Relaxed point defects in MgSe (F-43m)

Each is one defect in a periodic cell, named by the atoms that it adds and removes. Nearby atoms may have rearranged, and its site needn't be the most stable one. Unless it was free, the lattice is the bulk crystal's, which may come from another functional.

Ti in place of one Mg atom (Mg26Se27Ti, charge +2), loosely relaxed in r2SCAN+rVV10:
54
Lattice="-8.8924 0 8.8924 0 8.8924 8.8924 -8.8924 8.8924 0" pbc="T T T"
Mg -3.013 3.016 0.074
Mg -5.874 5.877 0.069
Mg -3.011 0.072 3.013
Mg -5.925 2.969 2.968
Mg -0.071 3.016 3.013
Mg -8.823 5.874 3.02
Mg -2.97 5.928 2.972
Mg -5.879 8.828 3.014
Se -4.443 4.444 4.448
Se -7.417 7.42 4.456
Se -10.363 10.368 4.459
Mg -5.873 0.073 5.873
Mg -8.823 3.013 5.882
Mg -2.962 2.968 5.928
Mg -11.841 5.941 5.942
Mg -5.921 5.926 5.921
Mg -0.069 5.879 5.877
Mg -3.015 8.828 5.88
Mg -5.943 11.844 5.942
Mg -8.889 8.891 5.958
Se -7.418 4.463 7.416
Se -10.374 7.413 7.41
Se -4.457 7.421 7.417
Se -13.325 10.369 7.419
Se -7.411 10.376 7.411
Se -10.364 13.332 7.421
Mg -5.879 3.016 8.819
Mg -3.015 5.88 8.825
Mg -8.892 5.959 8.892
Mg -11.826 8.892 8.894
Mg -5.957 8.892 8.892
Mg -8.891 11.827 8.893
Ti -8.894 17.769 8.901
Se -16.387 10.298 10.287
Se -10.304 16.375 10.306
Se -10.368 4.465 10.368
Se -13.328 7.422 10.368
Se -7.411 7.414 10.374
Se -10.375 10.377 10.373
Se -4.459 10.368 10.366
Se -13.34 13.339 10.386
Se -7.418 13.33 10.366
Mg -5.942 5.942 11.842
Mg -8.894 8.893 11.826
Mg -11.844 11.842 11.842
Se -10.368 7.424 13.33
Se -13.34 10.391 13.339
Se -7.42 10.369 13.326
Se -16.291 13.341 13.337
Se -10.388 13.336 13.341
Se -13.335 16.292 13.335
Se -13.336 13.338 16.29
Se -10.286 10.293 16.394
Se -16.372 16.382 16.374

Ti in place of one Mg atom (Mg26Se27Ti, atomic moments summing to 1.6 μB), loosely relaxed in r2SCAN+rVV10:
54
Lattice="-8.8924 0 8.8924 0 8.8924 8.8924 -8.8924 8.8924 0" pbc="T T T"
Mg -2.972 2.976 0.008
Mg -5.913 5.915 0.007
Mg -2.972 0.004 2.976
Mg -5.924 2.963 2.967
Mg -0.005 2.977 2.974
Mg -8.885 5.913 2.977
Mg -2.964 5.932 2.967
Mg -5.918 8.893 2.975
Se -4.444 4.449 4.447
Se -7.408 7.413 4.447
Se -10.372 10.377 4.449
Mg -5.918 0.005 5.918
Mg -8.887 2.976 5.919
Mg -2.963 2.964 5.927
Mg -11.854 5.93 5.929
Mg -5.925 5.93 5.927
Mg -0.005 5.917 5.918
Mg -8.891 8.891 5.929
Mg -2.974 8.894 5.92
Mg -5.93 11.856 5.931
Se -7.41 4.455 7.408
Se -10.374 7.413 7.41
Se -4.448 7.414 7.41
Se -13.336 10.378 7.409
Se -7.41 10.375 7.411
Se -10.374 13.336 7.41
Mg -5.92 2.975 8.885
Mg -8.892 5.931 8.892
Mg -2.977 5.914 8.887
Mg -11.856 8.892 8.892
Mg -5.928 8.893 8.894
Mg -8.891 11.854 8.893
Ti -8.891 17.772 8.895
Se -10.375 4.456 10.376
Se -13.336 7.414 10.376
Se -7.411 7.414 10.374
Se -16.28 10.404 10.398
Se -10.374 10.375 10.373
Se -4.447 10.377 10.376
Se -13.342 13.339 10.38
Se -7.407 13.335 10.376
Se -10.402 16.272 10.403
Mg -5.93 5.931 11.854
Mg -8.892 8.893 11.856
Mg -11.856 11.855 11.853
Se -10.376 7.416 13.338
Se -13.339 10.386 13.339
Se -7.41 10.378 13.337
Se -16.296 13.341 13.339
Se -10.382 13.339 13.339
Se -13.339 16.298 13.338
Se -10.396 10.403 16.281
Se -13.336 13.339 16.296
Se -16.273 16.274 16.277

Ti in place of one Mg atom (Mg26Se27Ti, charge -2, atomic moments summing to 1.6 μB), loosely relaxed in r2SCAN+rVV10:
54
Lattice="-8.8924 0 8.8924 0 8.8924 8.8924 -8.8924 8.8924 0" pbc="T T T"
Mg -2.999 2.997 0.02
Mg -8.888 5.949 2.941
Mg -5.916 2.943 2.975
Mg -2.964 5.923 2.97
Mg -11.818 8.869 2.959
Mg -8.866 11.83 2.967
Se -4.438 4.432 4.456
Se -7.395 7.401 4.451
Se -10.363 10.369 4.462
Mg -8.868 2.995 5.893
Mg -5.919 5.925 5.932
Mg -2.994 8.849 5.892
Mg -8.878 8.877 5.928
Mg -11.852 11.837 5.937
Mg -14.836 8.869 5.966
Mg -8.868 14.829 5.964
Se -7.396 4.446 7.418
Se -10.372 7.402 7.418
Se -4.441 7.389 7.423
Se -13.332 10.368 7.423
Se -7.397 10.364 7.421
Se -10.373 13.32 7.412
Mg -8.887 5.918 8.9
Mg -11.862 8.88 8.908
Mg -5.911 8.874 8.9
Mg -14.825 11.832 8.919
Mg -8.884 11.854 8.9
Mg -11.809 14.836 8.919
Mg -5.958 14.84 8.894
Se -10.368 4.441 10.39
Se -13.34 7.401 10.388
Se -7.398 7.397 10.384
Se -16.293 10.38 10.387
Se -10.366 10.366 10.386
Se -4.438 10.361 10.385
Se -13.325 13.341 10.372
Se -7.396 13.318 10.391
Se -10.35 16.311 10.377
Mg -14.833 8.909 11.849
Mg -8.885 8.875 11.869
Mg -11.85 11.865 11.868
Mg -14.798 14.81 11.877
Se -10.363 7.386 13.336
Se -13.344 10.38 13.329
Se -7.4 10.361 13.34
Se -16.299 13.338 13.348
Se -10.366 13.367 13.321
Se -13.33 16.311 13.349
Mg -14.809 11.859 14.824
Mg -11.859 14.81 14.82
Se -10.534 10.52 16.14
Se -13.361 13.365 16.311
Se -16.306 16.301 16.317
Ti -9.04 9.064 17.626

Ti in place of one Mg atom (Mg26Se27Ti, charge -4, atomic moments summing to 1.7 μB), loosely relaxed in r2SCAN+rVV10:
54
Lattice="-8.8924 0 8.8924 0 8.8924 8.8924 -8.8924 8.8924 0" pbc="T T T"
Ti -0.313 0.323 0.262
Mg -2.565 2.552 0.341
Mg -2.554 0.338 2.547
Mg -0.354 2.535 2.54
Mg -5.978 3.002 2.988
Mg -8.858 5.874 3.011
Mg -5.865 8.863 3.016
Se -4.45 4.46 4.453
Se -7.407 7.408 4.478
Se -10.397 10.381 4.62
Mg -5.939 5.919 5.949
Mg -2.999 8.853 5.865
Mg -2.985 2.99 5.969
Mg -8.885 8.897 5.964
Se -7.42 4.435 7.433
Se -10.386 7.398 7.395
Se -4.458 7.405 7.426
Se -13.346 10.371 7.399
Se -7.403 10.4 7.404
Se -10.364 13.361 7.39
Mg -8.89 5.963 8.89
Mg -11.876 8.876 8.865
Mg -5.966 8.894 8.885
Mg -14.772 11.866 8.896
Mg -8.879 11.89 8.875
Mg -11.867 14.782 8.892
Se -13.347 7.407 10.348
Se -10.389 4.628 10.392
Se -7.393 7.396 10.383
Se -16.067 10.372 10.41
Se -10.366 10.374 10.371
Se -4.631 10.381 10.401
Se -13.342 13.346 10.398
Se -7.39 13.362 10.351
Se -10.375 16.071 10.415
Mg -11.887 5.992 11.88
Mg -8.862 8.867 11.881
Mg -11.863 11.868 11.886
Mg -14.823 14.817 11.979
Se -10.355 7.399 13.338
Se -7.396 10.368 13.335
Se -16.386 13.263 13.272
Se -13.262 16.38 13.266
Se -13.346 10.407 13.359
Se -10.4 13.357 13.359
Mg -8.87 11.881 14.755
Mg -14.815 11.971 14.82
Mg -11.978 14.815 14.828
Mg -17.671 14.854 14.819
Mg -14.836 17.683 14.822
Se -10.417 10.406 16.044
Se -13.273 13.267 16.399
Se -16.422 16.436 16.405
Mg -14.836 14.86 17.667

Ti in place of one Mg atom (Mg26Se27Ti, charge +1, atomic moments summing to 0.9 μB), loosely relaxed in r2SCAN+rVV10:
54
Lattice="-8.8924 0 8.8924 0 8.8924 8.8924 -8.8924 8.8924 0" pbc="T T T"
Mg -2.996 2.998 0.048
Mg -5.883 5.888 0.045
Mg -2.984 0.036 2.99
Mg -5.926 2.969 2.967
Mg -0.034 2.986 2.987
Mg -8.862 5.904 2.996
Mg -2.967 5.93 2.969
Mg -5.912 8.87 2.985
Se -4.444 4.449 4.447
Se -7.412 7.419 4.451
Se -10.369 10.374 4.455
Mg -5.906 0.035 5.902
Mg -8.858 2.982 5.908
Mg -2.963 2.969 5.928
Mg -11.847 5.935 5.936
Mg -5.924 5.929 5.924
Mg -0.03 5.908 5.898
Mg -8.891 8.892 5.945
Mg -2.979 8.87 5.911
Mg -5.935 11.849 5.936
Se -7.418 4.459 7.409
Se -10.374 7.414 7.41
Se -4.453 7.423 7.409
Se -13.329 10.37 7.409
Se -7.411 10.377 7.411
Se -10.364 13.337 7.411
Mg -5.894 3 8.844
Mg -3.008 5.889 8.847
Mg -8.892 5.947 8.892
Mg -11.84 8.893 8.893
Mg -5.944 8.893 8.893
Mg -8.891 11.842 8.893
Ti -8.889 17.76 8.897
Se -16.328 10.369 10.31
Se -10.37 16.306 10.326
Se -10.368 4.46 10.375
Se -13.332 7.423 10.376
Se -7.411 7.414 10.374
Se -10.374 10.377 10.373
Se -4.455 10.37 10.375
Se -13.343 13.337 10.387
Se -7.418 13.337 10.374
Mg -5.937 5.937 11.849
Mg -8.893 8.894 11.84
Mg -11.85 11.848 11.85
Se -10.372 7.421 13.333
Se -13.338 10.383 13.34
Se -7.414 10.374 13.33
Se -16.295 13.338 13.336
Se -10.382 13.334 13.343
Se -13.337 16.297 13.338
Se -13.333 13.336 16.29
Se -10.346 10.364 16.371
Se -16.306 16.307 16.352

Ti in place of one Mg atom (Mg26Se27Ti, charge +2), relaxed in HSE06:
54
Lattice="-8.8924 0 8.8924 0 8.8924 8.8924 -8.8924 8.8924 0" pbc="T T T"
Mg -3.01 3.013 0.075
Mg -5.876 5.88 0.072
Mg -3.013 0.076 3.014
Mg -5.924 2.969 2.968
Mg -0.072 3.014 3.011
Mg -8.821 5.877 3.017
Mg -2.968 5.928 2.97
Mg -5.882 8.827 3.011
Se -4.444 4.447 4.447
Se -7.417 7.421 4.456
Se -10.362 10.368 4.46
Mg -5.876 0.076 5.877
Mg -8.821 3.01 5.884
Mg -2.964 2.968 5.927
Mg -11.842 5.94 5.942
Mg -5.923 5.926 5.923
Mg -0.071 5.881 5.878
Mg -3.011 8.827 5.883
Mg -5.941 11.844 5.941
Mg -8.889 8.891 5.959
Se -7.419 4.463 7.417
Se -10.375 7.412 7.41
Se -4.457 7.422 7.417
Se -13.324 10.368 7.42
Se -7.41 10.377 7.41
Se -10.363 13.331 7.42
Mg -5.881 3.013 8.818
Mg -3.015 5.88 8.821
Mg -8.892 5.96 8.892
Mg -11.825 8.891 8.894
Mg -5.958 8.892 8.892
Mg -8.891 11.826 8.894
Ti -8.889 17.766 8.895
Se -16.402 10.286 10.274
Se -10.293 16.391 10.292
Se -10.366 4.464 10.367
Se -13.328 7.423 10.369
Se -7.41 7.413 10.375
Se -10.375 10.378 10.374
Se -4.459 10.368 10.365
Se -13.34 13.338 10.384
Se -7.418 13.33 10.366
Mg -5.942 5.942 11.842
Mg -8.894 8.893 11.826
Mg -11.844 11.843 11.844
Se -10.368 7.424 13.329
Se -13.339 10.386 13.339
Se -7.421 10.369 13.325
Se -16.293 13.34 13.338
Se -10.384 13.336 13.341
Se -13.337 16.294 13.338
Se -13.337 13.339 16.294
Se -10.273 10.281 16.408
Se -16.383 16.392 16.384

Ti in place of one Mg atom (Mg26Se27Ti, charge +1, atomic moments summing to 0.9 μB), loosely relaxed in HSE06:
54
Lattice="-8.8924 0 8.8924 0 8.8924 8.8924 -8.8924 8.8924 0" pbc="T T T"
Mg -2.981 2.985 0.041
Mg -5.897 5.901 0.04
Mg -2.982 0.029 2.98
Mg -5.931 2.962 2.977
Mg -0.029 2.985 2.977
Mg -8.866 5.906 2.984
Mg -2.962 5.938 2.978
Mg -5.914 8.874 2.975
Se -4.445 4.45 4.447
Se -7.42 7.425 4.436
Se -10.363 10.367 4.439
Mg -5.909 0.028 5.913
Mg -8.863 2.981 5.918
Mg -2.959 2.961 5.917
Mg -11.849 5.931 5.937
Mg -5.93 5.937 5.914
Mg -0.025 5.909 5.909
Mg -8.891 8.893 5.944
Mg -2.977 8.874 5.92
Mg -5.932 11.851 5.935
Se -7.41 4.461 7.405
Se -10.375 7.412 7.411
Se -4.452 7.418 7.407
Se -13.33 10.375 7.408
Se -7.409 10.379 7.412
Se -10.372 13.335 7.408
Mg -5.909 2.987 8.851
Mg -8.892 5.94 8.892
Mg -2.994 5.902 8.853
Mg -11.845 8.893 8.892
Mg -5.939 8.893 8.893
Mg -8.891 11.848 8.893
Ti -8.889 17.765 8.896
Se -16.35 10.349 10.305
Se -10.345 16.328 10.316
Se -10.375 4.462 10.379
Se -13.332 7.418 10.378
Se -7.41 7.412 10.373
Se -10.375 10.379 10.372
Se -4.453 10.375 10.377
Se -13.341 13.336 10.373
Se -7.41 13.334 10.378
Mg -5.934 5.932 11.848
Mg -8.893 8.894 11.841
Mg -11.852 11.85 11.851
Se -10.365 7.427 13.349
Se -13.338 10.377 13.339
Se -7.42 10.367 13.345
Se -16.3 13.338 13.337
Se -10.377 13.335 13.342
Se -13.338 16.3 13.339
Se -13.334 13.335 16.305
Se -10.324 10.344 16.376
Se -16.331 16.329 16.362

Ti in place of one Mg atom (Mg26Se27Ti, atomic moments summing to 1.7 μB), relaxed in HSE06:
54
Lattice="-8.8924 0 8.8924 0 8.8924 8.8924 -8.8924 8.8924 0" pbc="T T T"
Mg -5.927 2.963 2.965
Mg -8.893 5.92 2.972
Mg -11.86 8.891 2.969
Se -4.444 4.449 4.447
Se -7.409 7.412 4.442
Se -10.374 10.377 4.443
Mg -8.893 2.969 5.926
Mg -11.856 5.927 5.928
Mg -5.927 5.932 5.928
Mg -14.816 8.891 5.924
Mg -8.891 8.892 5.926
Mg -11.854 11.855 5.93
Mg -5.928 11.858 5.929
Se -7.409 4.45 7.408
Se -10.375 7.413 7.409
Se -4.443 7.413 7.41
Se -13.341 10.378 7.409
Se -7.409 10.376 7.411
Se -10.374 13.343 7.41
Mg -11.858 2.969 8.893
Mg -5.926 2.969 8.892
Mg -14.812 5.921 8.892
Mg -8.892 5.929 8.892
Mg -2.971 5.921 8.894
Mg -11.858 8.893 8.892
Mg -5.925 8.893 8.894
Mg -8.891 11.858 8.893
Ti -8.891 17.773 8.895
Se -10.375 4.45 10.377
Se -13.341 7.414 10.376
Se -7.41 7.414 10.375
Se -16.288 10.394 10.389
Se -10.375 10.377 10.374
Se -4.442 10.378 10.376
Se -13.341 13.338 10.374
Se -7.408 13.342 10.376
Se -10.392 16.282 10.393
Mg -8.891 2.97 11.86
Mg -11.855 5.933 11.858
Mg -5.928 5.928 11.857
Mg -14.816 8.899 11.861
Mg -8.892 8.894 11.859
Mg -11.857 11.857 11.856
Se -10.375 7.414 13.343
Se -13.339 10.379 13.339
Se -7.409 10.378 13.342
Se -16.303 13.34 13.338
Se -10.375 13.338 13.34
Se -13.338 16.305 13.339
Mg -11.86 8.899 14.818
Mg -17.783 14.815 14.815
Se -10.388 10.393 16.29
Se -13.336 13.338 16.303
Se -16.283 16.284 16.286

Ti in place of one Mg atom (Mg26Se27Ti, charge -2, atomic moments summing to 1.7 μB), loosely relaxed in HSE06:
54
Lattice="-8.8924 0 8.8924 0 8.8924 8.8924 -8.8924 8.8924 0" pbc="T T T"
Mg -2.997 2.998 0.018
Mg -8.885 5.947 2.944
Mg -5.916 2.946 2.974
Mg -2.964 5.922 2.969
Mg -11.822 8.87 2.96
Mg -8.866 11.834 2.967
Se -4.438 4.433 4.456
Se -7.396 7.402 4.453
Se -10.363 10.369 4.46
Mg -8.868 2.991 5.902
Mg -5.92 5.924 5.932
Mg -2.99 8.847 5.896
Mg -8.879 8.88 5.931
Mg -11.851 11.838 5.937
Mg -14.837 8.875 5.963
Mg -8.872 14.83 5.963
Se -7.395 4.449 7.417
Se -10.371 7.402 7.417
Se -4.445 7.389 7.422
Se -13.33 10.368 7.423
Se -7.396 10.365 7.42
Se -10.372 13.32 7.413
Mg -8.888 5.917 8.899
Mg -11.858 8.882 8.907
Mg -5.914 8.875 8.901
Mg -14.829 11.832 8.916
Mg -8.885 11.851 8.899
Mg -11.811 14.838 8.915
Mg -5.956 14.838 8.899
Se -10.368 4.442 10.39
Se -13.337 7.403 10.388
Se -7.399 7.396 10.384
Se -16.29 10.383 10.394
Se -10.367 10.367 10.387
Se -4.439 10.363 10.385
Se -13.325 13.34 10.371
Se -7.399 13.316 10.39
Se -10.355 16.308 10.381
Mg -14.832 8.906 11.851
Mg -8.884 8.877 11.867
Mg -11.851 11.863 11.869
Mg -14.799 14.809 11.875
Se -10.363 7.386 13.331
Se -13.343 10.376 13.33
Se -7.401 10.364 13.337
Se -10.363 13.364 13.321
Se -16.299 13.34 13.35
Se -13.331 16.308 13.351
Mg -14.809 11.858 14.823
Mg -11.856 14.807 14.821
Se -10.537 10.52 16.141
Se -13.362 13.366 16.311
Se -16.297 16.294 16.309
Ti -9.036 9.062 17.62

Ti in place of one Mg atom (Mg26Se27Ti, charge -4, atomic moments summing to 1.6 μB), relaxed in HSE06:
54
Lattice="-8.8924 0 8.8924 0 8.8924 8.8924 -8.8924 8.8924 0" pbc="T T T"
Ti -0.264 0.286 0.244
Mg -2.575 2.565 0.35
Mg -2.565 0.356 2.559
Mg -0.363 2.553 2.557
Mg -5.994 3.012 2.998
Mg -8.851 5.853 3.022
Mg -5.845 8.856 3.034
Se -4.438 4.452 4.443
Se -7.411 7.406 4.471
Se -10.395 10.382 4.626
Mg -3.024 8.85 5.848
Mg -8.861 2.999 5.863
Mg -5.935 5.909 5.94
Mg -2.991 2.997 5.983
Mg -8.878 8.89 5.976
Se -7.427 4.436 7.443
Se -10.401 7.392 7.387
Se -4.458 7.403 7.427
Se -13.356 10.356 7.396
Se -7.397 10.407 7.399
Se -10.349 13.373 7.391
Mg -8.886 5.981 8.884
Mg -11.874 8.875 8.858
Mg -5.976 8.888 8.879
Mg -14.763 11.876 8.88
Mg -8.877 11.885 8.87
Mg -11.885 14.763 8.876
Se -13.359 7.407 10.331
Se -7.392 13.374 10.334
Se -10.392 4.635 10.393
Se -7.383 7.388 10.396
Se -16.08 10.372 10.408
Se -10.365 10.373 10.373
Se -4.634 10.385 10.401
Se -13.355 13.357 10.405
Se -10.368 16.09 10.396
Mg -11.896 6.013 11.89
Mg -8.853 8.861 11.881
Mg -11.865 11.88 11.877
Mg -14.827 14.82 12.012
Se -7.396 10.354 13.347
Se -16.403 13.243 13.257
Se -13.249 16.397 13.254
Se -10.34 7.401 13.353
Se -13.349 10.431 13.356
Se -10.412 13.361 13.366
Mg -14.818 11.996 14.823
Mg -17.65 14.839 14.806
Mg -12.01 14.817 14.831
Mg -14.826 17.67 14.811
Se -10.411 10.39 16.068
Se -13.257 13.246 16.414
Se -16.422 16.431 16.412
Mg -14.818 14.842 17.644
